Relaxed crystal structures

Sc5Sb3 (P4/nmm), relaxed in PBEsol:
{"group": "P4/nmm", "origin": 2, "cell": {"a": 4.152, "c": 21.297}, "sites": [["Sc", "4f", 0.75, 0.25, 0.182], ["Sc", "2c", 0.25, 0.25, 0.9437], ["Sb", "2c", 0.25, 0.25, 0.0804], ["Sc", "2c", 0.25, 0.25, 0.3064], ["Sb", "2c", 0.25, 0.25, 0.437], ["Sc", "2c", 0.25, 0.25, 0.5719], ["Sb", "2c", 0.25, 0.25, 0.7148]]}
